Relaxed point defects in TiSn3O8 (Cmmm)

Each is one defect in a periodic cell, named by the atoms that it adds and removes. Nearby atoms may have rearranged, and its site needn't be the most stable one. Unless it was free, the lattice is the bulk crystal's, which may come from another functional.

O in place of one Sn atom (O65Sn23Ti8, charge -2), loosely relaxed in r2SCAN:
96
Lattice="6.6638 -6.677 -6.2961 6.6638 6.677 -6.2961 6.6638 -6.677 6.2961" pbc="T T T"
O 13.035 -1.225 -11.009
O 12.848 -0.577 -9.778
O 11.369 -0.14 -9.573
Sn 10.014 3.301 -9.449
O 9.965 -4.633 -7.795
O 16.669 -4.625 -7.823
Sn 13.336 -3.36 -7.82
O 10.052 -2.077 -7.821
Sn 10.07 -0.03 -7.841
O 10.037 2.03 -7.814
O 13.35 -1.412 -7.517
O 11.328 -6.685 -6.267
Ti 10.011 -3.353 -6.283
O 11.963 -3.442 -6.264
O 14.716 -3.44 -6.266
O 8.04 -3.246 -6.322
O 8.653 -0.016 -6.318
O 11.333 -0.007 -6.278
O 7.995 3.419 -6.245
O 6.677 -5.269 -5.084
O 13.366 -7.953 -4.776
Sn 16.655 -6.694 -4.817
O 13.372 -5.404 -4.79
O 9.961 -4.61 -4.797
O 16.718 -4.644 -4.785
Sn 6.677 -3.303 -4.755
O 10.015 -2.072 -4.777
O 6.663 -1.257 -4.786
Sn 9.995 -0.007 -4.761
O 6.663 1.258 -4.782
O 9.975 2.058 -4.788
Sn 9.947 -6.683 -4.698
Sn 13.34 -3.319 -4.737
O 13.341 -1.302 -4.743
Sn 6.629 3.295 -4.715
O 8.729 -6.72 -3.151
O 15.444 -6.665 -3.151
O 5.378 -3.31 -3.159
O 7.966 -3.293 -3.154
O 8.686 -0.01 -3.164
O 11.276 0.012 -3.167
Sn 13.334 -0.01 -3.187
O 7.95 3.326 -3.152
O 12.028 -9.974 -3.146
O 14.633 -9.977 -3.144
O 11.352 -6.657 -3.141
Sn 13.368 -6.639 -3.146
Sn 9.996 -3.357 -3.147
O 12.033 -3.393 -3.139
O 14.644 -3.388 -3.134
O 4.632 -0.014 -3.137
Sn 6.658 -0.021 -3.134
Sn 3.331 3.322 -3.145
O 5.359 3.267 -3.12
Sn 9.989 3.337 -3.147
Sn 13.331 -9.99 -1.551
Sn 9.937 -6.684 -1.587
Sn 6.668 -3.39 -1.554
O 13.323 -1.257 -1.558
Sn 9.993 -0.006 -1.584
O 9.988 -8.767 -1.499
O 13.366 -7.926 -1.53
O 13.375 -5.367 -1.485
O 10.002 -4.603 -1.496
Sn 13.337 -3.284 -1.539
O 3.329 -2.092 -1.517
O 10.004 -2.068 -1.522
O 6.646 -1.3 -1.497
Sn 3.318 -0.023 -1.534
O 6.661 1.254 -1.507
O 6.646 -5.354 -1.363
Ti 6.693 -6.679 -0.147
O 11.33 -0.012 -0.054
Ti 13.325 -13.191 -0.002
Ti 9.998 -10.007 -0.007
O 11.973 -9.932 -0.021
O 8.69 -6.667 0.025
O 11.36 -6.687 -0.031
Ti 13.326 -6.668 -0.024
Ti 3.36 -3.325 0.016
O 5.3 -3.282 0.017
O 8.032 -3.293 0.012
Ti 9.979 -3.344 -0.008
O 11.98 -3.322 0.011
O 1.965 -0.082 0.008
Ti 6.636 -0.032 0.014
O 8.631 -0.015 -0.037
O 9.998 -8.761 1.517
Sn 10.011 -6.688 1.543
O 6.672 -5.388 1.547
O 10.021 -4.617 1.512
O 3.358 -2.087 1.506
O 9.992 -2.076 1.509
Sn 6.668 -3.366 1.553
O 8.726 -6.675 3.15
O 6.671 -5.365 4.726

O in place of one Sn atom (O65Sn23Ti8, charge -4), loosely relaxed in r2SCAN:
96
Lattice="6.6638 -6.677 -6.2961 6.6638 6.677 -6.2961 6.6638 -6.677 6.2961" pbc="T T T"
O 13.377 -1.257 -11.059
O 12.047 -3.298 -9.452
Sn 10 -3.326 -9.436
O 14.624 -3.299 -9.443
Sn 13.303 -0.072 -9.361
O 11.255 -0.045 -9.414
O 10.141 -2.028 -7.854
O 10.076 -4.632 -7.848
O 16.574 -4.629 -7.849
Sn 13.334 -3.363 -7.832
O 13.337 -1.294 -7.752
Sn 9.974 -0.003 -7.838
O 9.96 2.053 -7.778
O 8.209 -3.179 -6.534
O 15.299 -6.682 -6.289
O 14.67 -3.352 -6.301
Ti 9.941 -3.3 -6.288
O 12.002 -3.34 -6.302
O 8.651 -0.008 -6.296
O 11.346 0.032 -6.283
O 8.022 3.348 -6.291
Ti 6.66 -6.559 -6.216
Ti 6.65 -0.122 -6.233
O 7.267 -5.047 -5.319
O 13.322 -7.93 -4.776
Sn 9.975 -6.659 -4.766
O 13.324 -5.393 -4.781
O 10.055 -4.619 -4.803
O 16.598 -4.622 -4.772
Sn 13.334 -3.328 -4.759
O 10.068 -2.037 -4.78
O 13.327 -1.26 -4.768
O 6.656 -1.196 -4.835
O 9.984 2.066 -4.772
Sn 16.662 -6.663 -4.744
Sn 9.986 0.005 -4.742
O 6.665 1.313 -4.748
Sn 6.676 3.343 -4.749
O 6.105 -5.425 -4.54
O 14.623 -9.991 -3.152
O 11.268 -6.678 -3.16
O 15.347 -6.684 -3.15
O 8.672 -6.608 -3.158
Sn 3.367 -3.326 -3.154
Sn 9.959 -3.339 -3.161
O 12.02 -3.318 -3.153
O 4.627 -0.028 -3.158
Sn 6.661 -0.046 -3.173
O 11.286 0.022 -3.15
Sn 10.003 -10.007 -3.138
O 12.041 -10 -3.146
Sn 13.309 -6.628 -3.13
O 8.025 -3.337 -3.076
O 14.636 -3.311 -3.148
O 5.295 -3.22 -3.063
O 8.698 -0.037 -3.146
Sn 13.328 -0.017 -3.118
Sn 6.663 -3.339 -1.669
Sn 9.981 -6.672 -1.555
Sn 3.347 0.009 -1.563
Sn 9.987 0.011 -1.55
Sn 13.333 -10.013 -1.476
O 9.909 -8.704 -1.548
O 13.298 -7.933 -1.533
O 6.639 -5.424 -1.465
O 13.318 -5.36 -1.529
O 10.05 -4.619 -1.477
Sn 13.324 -3.318 -1.548
O 3.292 -2.053 -1.471
O 10.038 -2.049 -1.477
O 6.678 -1.252 -1.483
O 13.325 -1.261 -1.503
O 6.662 1.258 -1.54
O 11.837 -10.01 -0.163
Ti 10.081 -10.009 0.021
O 11.323 -6.68 -0.011
Ti 6.648 -6.631 0.036
O 8.628 -6.637 0.002
Ti 3.348 -3.322 -0.022
O 5.318 -3.335 -0.004
O 8.012 -3.338 -0.01
Ti 9.983 -3.326 -0.02
O 11.977 -3.306 0.016
O 2.021 -0.083 -0.044
O 4.698 -0.008 -0.001
Ti 6.663 -0.009 -0.008
O 11.32 0.015 -0.018
O 9.932 -8.718 1.5
Sn 9.995 -6.674 1.541
O 6.663 -5.392 1.536
O 10.005 -4.609 1.52
Sn 6.668 -3.316 1.543
O 3.338 -2.052 1.523
O 9.988 -2.052 1.51
O 8.705 -6.664 3.137
O 6.666 -5.39 4.739

O in place of one Sn atom (O65Sn23Ti8, charge -1, atomic moments summing to 0.9 μB), loosely relaxed in r2SCAN:
96
Lattice="6.6638 -6.677 -6.2961 6.6638 6.677 -6.2961 6.6638 -6.677 6.2961" pbc="T T T"
O 13.044 -1.195 -10.898
O 12.847 -0.516 -9.702
O 11.407 -0.13 -9.547
Sn 10.012 3.299 -9.449
O 9.975 -4.631 -7.795
O 16.67 -4.629 -7.817
Sn 13.336 -3.396 -7.828
O 10.048 -2.066 -7.831
Sn 10.014 -0.023 -7.806
O 10.029 2.028 -7.811
O 13.326 -1.393 -7.63
O 11.327 -6.688 -6.267
Ti 10.01 -3.351 -6.284
O 11.974 -3.411 -6.278
O 14.705 -3.396 -6.283
O 8.041 -3.252 -6.324
O 8.636 -0.019 -6.291
O 11.333 -0.016 -6.286
O 7.996 3.429 -6.238
O 6.672 -5.278 -5.068
O 13.37 -7.951 -4.774
Sn 16.638 -6.698 -4.827
O 13.378 -5.402 -4.795
O 16.715 -4.652 -4.785
O 9.975 -4.608 -4.805
Sn 6.679 -3.309 -4.755
O 10.017 -2.073 -4.778
O 6.652 -1.27 -4.789
O 13.335 -1.299 -4.773
Sn 9.997 -0.011 -4.751
O 6.653 1.239 -4.779
O 9.98 2.054 -4.793
Sn 9.944 -6.683 -4.699
Sn 13.341 -3.322 -4.738
Sn 6.644 3.257 -4.715
O 8.722 -6.696 -3.151
O 15.457 -6.663 -3.152
O 5.379 -3.332 -3.157
O 7.969 -3.305 -3.152
O 8.686 -0.015 -3.161
O 11.283 0.014 -3.165
Sn 13.335 -0.021 -3.194
O 7.953 3.32 -3.152
O 12.034 -9.985 -3.148
O 14.634 -9.992 -3.149
O 11.348 -6.658 -3.145
Sn 13.363 -6.632 -3.148
Sn 10.001 -3.36 -3.148
O 12.038 -3.389 -3.139
O 14.643 -3.379 -3.135
O 4.626 -0.019 -3.141
Sn 6.656 -0.037 -3.137
Sn 3.331 3.317 -3.147
O 5.365 3.281 -3.129
Sn 9.997 3.327 -3.149
Sn 13.337 -9.983 -1.557
Sn 9.939 -6.685 -1.593
Sn 6.671 -3.367 -1.558
O 13.323 -1.254 -1.561
Sn 9.998 -0.011 -1.584
O 9.992 -8.769 -1.506
O 13.372 -7.922 -1.536
O 13.375 -5.366 -1.483
O 10.015 -4.603 -1.488
Sn 13.339 -3.281 -1.535
O 3.332 -2.094 -1.516
O 10.008 -2.071 -1.521
O 6.642 -1.3 -1.498
Sn 3.318 -0.024 -1.536
O 6.655 1.24 -1.513
O 6.647 -5.353 -1.347
Ti 6.685 -6.652 -0.136
Ti 13.327 -13.169 -0.023
Ti 10.013 -10 -0.013
O 11.977 -9.937 -0.026
O 8.672 -6.688 0.013
O 11.349 -6.693 -0.034
Ti 13.306 -6.68 -0.024
Ti 3.364 -3.318 0.018
O 5.308 -3.293 0.011
O 8.032 -3.301 0.007
Ti 9.983 -3.344 -0.01
O 11.993 -3.293 0.03
O 1.959 -0.084 0.008
Ti 6.629 -0.038 0.017
O 8.628 -0.018 -0.047
O 11.339 -0.028 -0.04
O 10 -8.766 1.514
Sn 10.003 -6.691 1.54
O 6.671 -5.397 1.531
O 10.02 -4.619 1.505
O 3.362 -2.088 1.509
O 9.996 -2.07 1.518
Sn 6.671 -3.365 1.551
O 8.721 -6.674 3.147
O 6.672 -5.365 4.729

O in place of one Sn atom (O65Sn23Ti8, charge -3, atomic moments summing to 0.9 μB), loosely relaxed in r2SCAN:
96
Lattice="6.6638 -6.677 -6.2961 6.6638 6.677 -6.2961 6.6638 -6.677 6.2961" pbc="T T T"
O 13.343 -1.21 -11.063
Sn 9.996 -3.329 -9.435
O 12.043 -3.281 -9.443
O 14.616 -3.281 -9.447
O 11.283 -0.009 -9.43
Sn 13.315 -0.084 -9.334
O 16.577 -4.63 -7.853
O 10.063 -4.634 -7.846
Sn 13.338 -3.37 -7.825
O 10.08 -2.033 -7.841
Sn 9.983 0.004 -7.835
O 9.941 2.058 -7.775
O 13.332 -1.306 -7.739
O 8.166 -3.251 -6.491
O 17.994 -6.649 -6.311
O 14.67 -3.357 -6.295
Ti 9.949 -3.318 -6.281
O 11.987 -3.345 -6.302
O 8.653 -0.004 -6.297
O 11.35 0.029 -6.286
O 8.013 3.377 -6.285
Ti 6.654 -0.108 -6.224
O 7.368 -5.023 -5.299
O 13.321 -7.928 -4.774
Sn 9.994 -6.672 -4.757
O 13.32 -5.394 -4.777
O 10.046 -4.623 -4.802
O 16.616 -4.628 -4.772
Sn 13.332 -3.332 -4.763
O 10.061 -2.045 -4.788
O 13.322 -1.263 -4.767
O 6.654 -1.188 -4.838
Sn 9.984 0.002 -4.752
O 9.982 2.068 -4.773
Sn 16.649 -6.668 -4.746
O 6.66 1.321 -4.743
Sn 6.666 3.353 -4.747
O 6.252 -5.361 -4.591
O 12.039 -10.006 -3.155
O 14.616 -10.001 -3.156
O 11.271 -6.674 -3.153
O 8.673 -6.622 -3.158
Sn 3.355 -3.325 -3.152
Sn 9.966 -3.33 -3.153
O 12.022 -3.307 -3.15
O 4.619 -0.026 -3.153
Sn 6.657 -0.043 -3.173
O 8.697 -0.035 -3.154
O 11.286 0.015 -3.15
Sn 9.997 -10.006 -3.138
O 15.36 -6.681 -3.146
Sn 13.316 -6.631 -3.128
O 8.03 -3.35 -3.074
O 5.291 -3.3 -3.067
O 14.627 -3.296 -3.144
Sn 13.324 -0.004 -3.143
Sn 6.663 -3.339 -1.671
Sn 3.342 0.007 -1.555
Sn 9.974 0.012 -1.554
Sn 13.324 -9.989 -1.497
O 9.928 -8.707 -1.543
O 13.306 -7.931 -1.532
Sn 9.986 -6.67 -1.545
O 6.648 -5.432 -1.472
O 13.321 -5.362 -1.535
O 10.053 -4.616 -1.476
Sn 13.323 -3.338 -1.54
O 3.288 -2.047 -1.475
O 10.04 -2.041 -1.474
O 6.665 -1.253 -1.486
O 13.31 -1.249 -1.494
O 6.66 1.257 -1.54
O 11.852 -10.042 -0.154
Ti 13.297 -13.289 -0.014
Ti 10.095 -10.01 0.019
O 11.325 -6.677 -0.006
Ti 6.654 -6.636 0.038
O 8.628 -6.64 0.006
Ti 3.35 -3.333 -0.018
O 5.315 -3.337 -0.012
O 8.009 -3.338 -0.013
Ti 9.973 -3.332 -0.017
O 11.976 -3.292 0.017
O 1.993 -0.068 -0.018
O 4.691 -0.006 0
Ti 6.66 -0.007 -0.012
O 8.634 -0.005 0.004
O 9.941 -8.721 1.503
Sn 9.997 -6.676 1.541
O 6.66 -5.387 1.526
O 10.004 -4.608 1.523
Sn 6.663 -3.312 1.532
O 3.34 -2.053 1.523
O 9.99 -2.049 1.515
O 8.696 -6.668 3.145
O 6.658 -5.391 4.744

Ti in place of one O atom (O63Sn24Ti9, charge +2), loosely relaxed in r2SCAN:
96
Lattice="6.6638 -6.677 -6.2961 6.6638 6.677 -6.2961 6.6638 -6.677 6.2961" pbc="T T T"
O 13.288 -1.278 -11.22
O 11.383 0.016 -9.451
O 14.605 -3.034 -9.289
Sn 10.044 -0.014 -7.882
O 10.007 -4.611 -7.838
O 16.619 -4.65 -7.827
Sn 13.075 -3.485 -7.823
O 10.044 -2.081 -7.818
O 10.006 2.064 -7.812
O 13.096 -1.37 -7.579
O 14.679 -3.101 -6.455
O 8.631 -0.005 -6.363
O 18.035 -6.623 -6.334
Ti 9.93 -3.355 -6.312
O 8.002 -3.304 -6.335
Ti 6.708 0.016 -6.332
O 11.253 0.056 -6.258
O 8.018 3.357 -6.322
O 11.91 -3.462 -6.202
Ti 13.116 0.127 -6.22
Sn 10.102 -6.68 -4.861
O 6.683 -5.356 -4.865
O 13.474 -5.341 -4.874
O 13.361 -7.921 -4.813
Sn 16.759 -6.695 -4.763
O 16.639 -4.638 -4.79
Sn 6.687 -3.319 -4.75
Sn 13.361 -3.275 -4.759
O 9.958 -2.05 -4.84
O 6.659 -1.265 -4.843
O 6.752 1.309 -4.776
O 9.894 2.063 -4.815
Sn 6.694 3.369 -4.755
O 9.876 -4.638 -4.749
O 13.23 -1.247 -4.742
Sn 9.901 0.004 -4.744
O 11.454 -6.562 -3.353
O 14.619 -9.953 -3.172
O 15.451 -6.69 -3.177
Sn 6.78 -6.61 -3.223
Sn 13.462 -6.61 -3.208
O 5.369 -3.337 -3.165
O 12.031 -3.347 -3.183
O 14.636 -3.331 -3.156
Sn 10 -3.246 -3.185
O 4.622 0.003 -3.205
Sn 6.643 -0.026 -3.187
O 11.255 0.054 -3.189
Sn 10.022 3.237 -3.187
O 5.336 3.291 -3.211
O 7.957 -3.34 -3.145
O 8.669 -0.036 -3.148
Sn 13.306 0.015 -3.138
Sn 10.313 -6.413 -1.714
Sn 13.322 -9.993 -1.591
O 13.299 -7.912 -1.557
Sn 13.301 -3.311 -1.567
Sn 3.331 0.003 -1.611
Sn 10.003 -0.005 -1.568
O 6.721 1.239 -1.557
O 10.103 -8.87 -1.517
Ti 8.362 -8.066 -1.464
O 13.301 -5.382 -1.549
O 10.035 -4.463 -1.535
Sn 6.655 -3.32 -1.547
O 3.334 -2.056 -1.525
O 10.021 -2.025 -1.526
O 6.675 -1.272 -1.537
O 13.317 -1.263 -1.537
O 6.622 -5.374 -1.408
Ti 3.313 -3.32 -0.05
O 4.734 0.02 -0.093
Ti 10.102 -10.115 0.034
O 11.991 -10.022 -0.015
O 8.501 -6.896 0.002
O 11.355 -6.613 -0.003
O 11.977 -3.359 0.007
O 5.286 -3.303 0.014
O 8.021 -3.297 -0.012
Ti 10.01 -3.286 0.009
O 2.016 0.001 -0.026
Ti 6.751 -0.027 -0.011
O 8.689 -0.033 0.006
O 10.007 -8.764 1.474
Sn 9.972 -6.698 1.505
O 6.656 -5.358 1.539
O 9.922 -4.636 1.459
Sn 6.672 -3.298 1.528
O 10.036 -2.059 1.512
O 3.293 -2.04 1.559
Sn 9.999 -10.009 3.141
O 8.692 -6.689 3.104
Sn 9.963 -3.359 3.113
O 5.369 -3.329 3.114
O 6.685 -5.369 4.745
Ti 6.678 -6.672 6.275

Ti in place of one O atom (O63Sn24Ti9, charge +4), loosely relaxed in r2SCAN:
96
Lattice="6.6638 -6.677 -6.2961 6.6638 6.677 -6.2961 6.6638 -6.677 6.2961" pbc="T T T"
O 13.658 -1.274 -11.285
O 14.59 -3.303 -9.474
O 11.336 -0.079 -9.5
O 12.004 -3.221 -9.418
Sn 10.032 -0.049 -7.863
O 10.054 2.03 -7.926
O 16.658 -4.609 -7.815
O 10.008 -4.538 -7.812
Sn 13.326 -3.322 -7.833
O 9.991 -2.049 -7.79
O 13.326 -1.252 -7.778
O 11.44 -6.673 -6.297
Ti 13.371 -6.631 -6.297
O 15.323 -6.626 -6.296
Ti 19.715 -6.45 -6.297
O 7.998 -3.377 -6.297
Ti 16.627 -3.35 -6.297
Ti 9.989 -3.295 -6.297
O 11.968 -3.327 -6.297
O 14.682 -3.347 -6.296
Ti 6.682 -0.031 -6.297
O 8.67 0.087 -6.297
O 11.329 0.244 -6.297
Ti 10.293 2.846 -6.297
O 7.98 3.139 -6.298
O 13.386 -7.958 -4.805
Sn 10.053 -6.532 -4.777
O 6.665 -5.413 -4.772
O 13.335 -5.389 -4.764
O 16.658 -4.609 -4.778
O 10.01 -4.537 -4.78
Sn 13.326 -3.322 -4.761
O 9.991 -2.049 -4.803
O 6.678 -1.27 -4.801
O 13.327 -1.252 -4.815
O 6.602 1.233 -4.757
Sn 16.585 -6.663 -4.71
Sn 6.635 -3.302 -4.749
Sn 10.032 -0.048 -4.73
O 10.054 2.03 -4.667
Sn 6.546 3.227 -4.699
Sn 16.639 -9.963 -3.16
O 12.005 -9.937 -3.171
O 8.73 -6.677 -3.166
O 11.288 -6.749 -3.191
Sn 13.324 -6.711 -3.167
O 7.958 -3.347 -3.191
O 12.003 -3.22 -3.175
O 8.695 0.002 -3.189
Sn 9.963 -9.971 -3.11
O 14.623 -10.023 -3.106
Sn 6.711 -6.696 -3.128
O 15.359 -6.675 -3.108
O 5.341 -3.261 -3.126
Sn 9.974 -3.285 -3.137
O 14.59 -3.303 -3.12
O 4.624 -0.071 -3.107
O 11.336 -0.08 -3.093
Sn 6.66 -0.034 -3.131
Sn 10.024 -6.659 -1.556
Sn 13.209 -3.45 -1.598
Sn 6.723 -3.32 -1.587
Sn 9.921 0.014 -1.587
Sn 13.299 -9.979 -1.548
O 9.979 -8.722 -1.496
O 13.341 -7.947 -1.496
O 6.677 -5.375 -1.535
O 13.265 -5.444 -1.54
O 10.05 -4.59 -1.526
O 9.957 -2.041 -1.491
O 6.721 -1.281 -1.493
Sn 3.389 0.143 -1.52
O 6.672 1.288 -1.533
O 3.124 -2.121 -1.335
O 13.659 -1.274 -1.309
O 11.966 -10.089 0
O 11.359 -6.681 0
Ti 6.735 -6.613 0
O 8.66 -6.612 -0.001
O 8.021 -3.381 0
O 5.361 -3.339 0
Ti 9.949 -3.339 0
O 11.982 -3.262 0
Ti 1.825 -1.74 0
O 11.287 -0.014 -0.001
O 3.124 -2.122 1.334
O 9.979 -8.722 1.496
O 6.677 -5.375 1.535
O 10.049 -4.59 1.526
O 9.959 -2.042 1.491
Sn 10.024 -6.659 1.555
Sn 6.723 -3.32 1.587
Sn 9.963 -9.972 3.109
Sn 6.711 -6.697 3.127
O 8.731 -6.677 3.165
O 6.664 -5.412 4.77

Ti in place of one O atom (O63Sn24Ti9, charge +6), loosely relaxed in r2SCAN:
96
Lattice="6.6638 -6.677 -6.2961 6.6638 6.677 -6.2961 6.6638 -6.677 6.2961" pbc="T T T"
O 13.473 -1.272 -11.075
O 11.994 -3.176 -9.513
O 11.213 -0.106 -9.463
Sn 13.17 -0.062 -9.5
O 10.044 -4.593 -7.859
O 16.752 -4.58 -7.887
Sn 13.194 -3.452 -7.937
Sn 9.931 0.023 -7.895
O 10.005 2.076 -7.865
O 9.931 -2.034 -7.808
O 13.628 -1.261 -7.791
O 15.333 -6.554 -6.353
O 14.66 -3.421 -6.372
O 7.976 3.226 -6.375
Ti 9.937 3.296 -6.365
O 8.662 -6.598 -6.349
O 18.03 -6.59 -6.285
Ti 16.903 -3.666 -6.289
O 8.006 -3.39 -6.334
Ti 9.946 -3.322 -6.349
O 11.963 -3.284 -6.342
O 11.332 0.024 -6.346
O 8.66 0.101 -6.329
Ti 6.795 -0.086 -6.209
O 13.58 -1.24 -5.048
Sn 10.096 -6.657 -4.921
O 9.947 -2.024 -4.874
O 13.352 -7.923 -4.843
Sn 16.616 -6.701 -4.786
O 13.244 -5.406 -4.808
O 9.977 -4.631 -4.757
Sn 13.243 -3.377 -4.768
O 6.812 -1.315 -4.799
O 6.674 1.258 -4.785
O 10.006 2.095 -4.814
Sn 6.675 3.329 -4.788
O 6.752 -5.436 -4.738
O 16.713 -4.623 -4.742
Sn 6.727 -3.384 -4.731
Sn 9.983 0.039 -4.746
O 11.201 -6.851 -3.26
Sn 16.625 -9.973 -3.168
O 11.997 -9.902 -3.159
Sn 13.339 -6.698 -3.206
O 15.334 -6.6 -3.186
O 14.566 -3.369 -3.192
O 5.323 -3.256 -3.22
Sn 9.965 -3.23 -3.208
O 11.992 -3.165 -3.198
O 4.672 -0.108 -3.153
O 11.34 -0.076 -3.21
Sn 13.36 -0.056 -3.179
Sn 6.71 -0.03 -3.161
O 7.952 -3.331 -3.134
O 8.739 0.038 -3.146
O 7.935 3.313 -3.141
Sn 13.357 -10.005 -1.613
O 12.891 -5.453 -1.585
O 6.648 -5.418 -1.647
O 9.968 -4.536 -1.608
Sn 6.615 -3.288 -1.591
Sn 13.251 -3.35 -1.582
Sn 3.349 0.014 -1.601
Sn 10.059 -0.009 -1.585
O 6.626 1.244 -1.562
O 9.856 -8.6 -1.471
O 13.319 -7.926 -1.523
Sn 10.692 -6.326 -1.455
O 3.28 -2.047 -1.529
O 9.961 -2.037 -1.511
O 6.726 -1.267 -1.515
O 13.354 -1.275 -1.511
Ti 8.471 -8.259 -0.265
O 8.789 -6.451 -0.072
O 4.734 -0.015 -0.109
Ti 6.711 0.005 -0.051
O 12.027 -10.005 -0.002
Ti 6.461 -6.328 0
O 5.29 -3.405 -0.034
O 7.975 -3.41 -0.035
O 11.938 -3.306 -0.009
Ti 9.934 -3.246 -0.003
O 11.464 -6.847 0.228
O 9.737 -8.709 1.284
O 6.613 -5.363 1.549
O 10.037 -4.557 1.5
Sn 6.625 -3.271 1.522
O 3.2 -2.002 1.474
O 9.899 -2.039 1.468
Sn 10.057 -6.554 1.623
Sn 9.937 -9.94 3.125
O 8.708 -6.676 3.114
Sn 3.302 -3.271 3.083
O 7.941 -3.32 3.091
O 6.649 -5.398 4.74
Ti 6.71 -6.639 6.215

Ti in place of one O atom (O63Sn24Ti9, charge +3, atomic moments summing to 0.9 μB), loosely relaxed in r2SCAN:
96
Lattice="6.6638 -6.677 -6.2961 6.6638 6.677 -6.2961 6.6638 -6.677 6.2961" pbc="T T T"
O 13.627 -1.258 -11.277
O 14.603 -3.293 -9.468
O 11.324 -0.085 -9.506
O 12.022 -3.222 -9.44
Sn 10.03 -0.053 -7.863
O 10.047 2 -7.927
O 16.657 -4.607 -7.82
O 10.031 -4.53 -7.821
Sn 13.33 -3.325 -7.84
O 9.998 -2.051 -7.793
O 13.317 -1.259 -7.78
O 11.442 -6.639 -6.296
Ti 13.333 -6.64 -6.297
O 15.309 -6.624 -6.296
Ti 19.685 -6.445 -6.296
O 8.01 -3.378 -6.297
Ti 10.008 -3.306 -6.297
O 11.979 -3.332 -6.297
O 14.684 -3.345 -6.297
Ti 16.631 -3.346 -6.297
Ti 6.687 -0.012 -6.297
O 8.663 0.07 -6.297
O 11.333 0.195 -6.297
Ti 10.26 2.873 -6.299
O 7.991 3.187 -6.297
O 13.375 -7.963 -4.8
Sn 10.009 -6.532 -4.771
O 6.66 -5.405 -4.774
O 13.342 -5.388 -4.757
O 16.657 -4.608 -4.774
O 10.032 -4.528 -4.771
Sn 6.647 -3.3 -4.75
Sn 13.33 -3.325 -4.754
O 9.998 -2.05 -4.801
O 6.667 -1.268 -4.802
O 13.318 -1.259 -4.813
O 6.605 1.245 -4.759
Sn 16.564 -6.661 -4.71
Sn 10.03 -0.051 -4.73
O 10.048 2.003 -4.667
Sn 6.59 3.254 -4.723
O 12.019 -9.951 -3.164
Sn 16.655 -9.959 -3.167
O 11.272 -6.738 -3.192
Sn 13.308 -6.708 -3.164
O 7.968 -3.347 -3.186
O 12.023 -3.219 -3.153
O 8.681 -0.013 -3.192
Sn 9.977 -9.974 -3.13
O 14.632 -10.023 -3.11
Sn 6.697 -6.707 -3.136
O 8.711 -6.665 -3.126
O 15.345 -6.691 -3.105
O 5.355 -3.275 -3.134
Sn 9.991 -3.28 -3.13
O 14.603 -3.294 -3.126
O 4.608 -0.061 -3.105
O 11.324 -0.086 -3.087
Sn 6.644 -0.031 -3.134
Sn 10.019 -6.661 -1.55
Sn 13.254 -3.423 -1.574
Sn 6.72 -3.328 -1.583
Sn 9.9 0.017 -1.587
Sn 13.31 -9.977 -1.547
O 9.991 -8.727 -1.499
O 13.33 -7.945 -1.495
O 6.664 -5.386 -1.537
O 13.269 -5.432 -1.538
O 10.045 -4.589 -1.523
O 9.953 -2.037 -1.488
O 6.71 -1.286 -1.497
Sn 3.345 0.141 -1.525
O 6.679 1.289 -1.54
O 3.2 -2.187 -1.337
O 13.63 -1.256 -1.315
O 11.973 -10.089 0
O 11.355 -6.675 0
Ti 6.72 -6.617 -0.001
O 8.651 -6.621 -0.001
O 5.366 -3.38 0
O 8.022 -3.384 -0.001
Ti 9.964 -3.342 0
O 11.976 -3.271 -0.001
Ti 1.886 -1.616 0.001
O 11.264 -0.006 -0.001
O 3.197 -2.183 1.335
O 9.991 -8.728 1.498
Sn 10.018 -6.661 1.55
O 6.665 -5.385 1.537
O 10.044 -4.59 1.522
O 9.955 -2.038 1.488
Sn 6.72 -3.328 1.582
Sn 9.977 -9.975 3.129
Sn 6.697 -6.706 3.135
O 8.711 -6.667 3.126
O 6.659 -5.405 4.773
